Relaxed structures from a DFT study of these cases:
- HfI4 adsorbed on a full inhibitor layer of trimethoxy(propyl)silane (bound by Si(nPr)(OMe)3 + H* → SiC5H13O2* + CH4O; 2.5 per nm²) on amorphous HfO2 with 6.7 OH per nm²
- the reaction O-H* + HfI4 → O-HfI3* + HI at a full inhibitor layer of trimethoxy(propyl)silane (bound by Si(nPr)(OMe)3 + H* → SiC5H13O2* + CH4O; 2.5 per nm²) on amorphous HfO2 with 6.7 OH per nm²
- HfI4 adsorbed on a full inhibitor layer of trimethoxy(propyl)silane (bound by Si(nPr)(OMe)3 + H* → SiC5H13O2* + CH4O; 2.5 per nm²), less one molecule per cell, on amorphous HfO2 with 6.7 OH per nm²
- the reaction O-H* + HfI4 → O-HfI3* + HI at a full inhibitor layer of trimethoxy(propyl)silane (bound by Si(nPr)(OMe)3 + H* → SiC5H13O2* + CH4O; 2.5 per nm²), less one molecule per cell, on amorphous HfO2 with 6.7 OH per nm²

They can include metastable forms and reference structures, such as a clean host or a free molecule. Learned potentials proposed many of the starting structures, and made any amorphous part.

A slab (C10H38Hf29I4O67Si2), relaxed in r2SCAN+rVV10 with the first 49 atoms held:
150
Lattice="11.0452 0 0 -0.3012 10.8186 0 0 0 32.5" pbc="T T F"
H 3.936 6.808 6
O 4.147 7.473 6.655
H 0.503 1.544 7.021
H 2.618 3.776 7.005
O 1.034 0.885 7.479
O 1.971 3.436 7.627
H 6.892 8.544 7.691
O 1.544 9.102 7.869
O 9.528 8.735 8.066
Hf 3.057 7.979 8.209
H 4.377 10.627 8.22
O 2.018 6.307 8.3
O 4.565 9.685 8.312
O 6.901 8.257 8.61
Hf -0.088 9.996 8.559
O 10.165 4.413 8.75
Hf 2.333 1.742 8.914
O 4.261 1.958 8.916
Hf 1.026 4.792 8.981
H 6.879 6.044 8.958
O 9.872 0.572 9.287
O 6.962 5.309 9.578
O 7.571 2.533 9.751
Hf 8.725 8.243 9.782
O 1.72 0.124 9.932
Hf 5.617 9.168 10.042
O 1.548 3.061 10.13
Hf 8.717 4.309 10.109
O 3.958 7.954 10.117
Hf 5.618 2.347 10.356
O 9.403 6.454 10.389
O 10.53 9.066 10.431
O 5.564 0.263 10.567
Hf 8.797 1.012 10.78
O 7.66 9.826 10.836
O 0.983 5.385 10.872
O 5.046 4.194 10.951
O 6.887 7.56 10.973
O 9.74 2.813 11.216
Hf 6.206 5.764 11.69
O 1.466 8.172 11.661
Hf 0.733 10.249 11.7
Hf -0.152 6.857 11.828
Hf 0.517 3.438 11.92
O 7.726 4.499 11.956
O 4.279 2.079 12.061
O 6.846 1.814 12.203
Hf 3.387 7.977 12.179
O 5.192 9.052 12.168
O 9.964 0.182 12.261
O 0.996 1.492 12.357
O 4.184 6.129 12.352
O 10.294 5.039 12.6
O 2.793 10.197 12.557
Hf 5.16 0.306 12.651
Hf 7.394 8.715 12.735
Hf 4.028 3.946 12.823
O 9.408 8.114 12.805
O 2.066 4.008 13.172
O 6.795 6.887 13.435
O 6.71 10.466 13.501
Hf 7.467 3.145 13.589
O 5.796 4.317 13.609
O 0.442 9.919 13.728
O 0.401 6.861 13.906
Hf 10.784 1.081 14.003
O -0.05 3.161 14.224
O 3.006 8.126 14.241
O 8.848 1.76 14.28
O 4.481 0.101 14.555
Hf 10.273 5.134 14.589
O 8.285 4.769 14.733
Hf 2.259 10.085 14.73
O 3.847 2.745 14.836
H 5.738 5.04 14.835
Hf 10.169 8.614 14.753
O 7.9 8.738 14.884
O 6.501 1.873 15.029
O 1.536 1.24 15.102
Hf 1.906 3.332 15.145
O 3.276 5.259 15.122
Hf 7.879 0.187 15.165
Hf 7.509 6.673 15.292
Hf 1.924 6.811 15.373
O 9.587 10.525 15.378
O 9.52 6.835 15.611
O 5.849 5.555 15.731
O 0.812 5.045 15.825
O 0.959 8.615 15.85
Hf 4.827 1.468 16.04
O 2.984 10.653 16.641
O 6.233 10.758 16.753
Hf 4.276 5.039 16.899
H 6.527 8.4 17.139
O 5.324 3.221 17.199
O 2.703 3.526 17.169
O 2.959 6.722 17.207
O 6.936 7.526 17.22
H 6.283 3.351 17.319
H 0.115 0.223 17.526
H 6.664 0.017 17.704
I 8.761 3.176 17.824
H 2.014 3.757 17.82
H 3.105 7.482 17.794
H 8.989 8.197 17.911
H 10.264 6.963 18.02
Si 2.853 10.662 18.24
O 5.363 5.909 18.345
H 0.225 9.551 18.314
O 4.445 0.903 18.442
C 9.431 7.429 18.539
C 0.046 10.616 18.506
O 8.439 6.405 18.813
O 3.18 9.144 18.796
H 1.543 1.56 18.928
Si 6.676 6.721 18.85
C 1.622 0.474 19.046
H 8.979 10.445 19.002
H 5.668 8.885 19.232
H 4.057 2.644 19.502
H 9.754 7.857 19.489
C 9.914 10.791 19.453
C 4.634 1.724 19.602
H 10.079 1.023 19.712
H 5.694 1.965 19.685
I 0.711 4.722 19.841
C 6.399 8.297 19.806
H 7.343 8.861 19.76
H 1.535 8.607 19.974
C 2.627 8.593 20.001
H 1.702 0.304 20.128
H 2.956 7.557 20.072
Hf 8.924 4.852 20.234
O 6.919 5.45 20.211
H 10.064 10.235 20.384
H 4.318 1.188 20.5
H 4.905 5.504 20.667
H 5.697 3.931 20.908
H 2.977 9.138 20.88
C 5.809 5.007 21.01
H 4.97 7.757 21.337
C 5.946 8.243 21.266
H 5.196 10.276 21.316
I 8.379 2.674 21.822
H 6.641 7.63 21.844
C 5.874 9.632 21.884
H 6.856 10.112 21.877
H 6.011 5.254 22.053
I 9.434 6.664 22.276
H 5.524 9.6 22.917
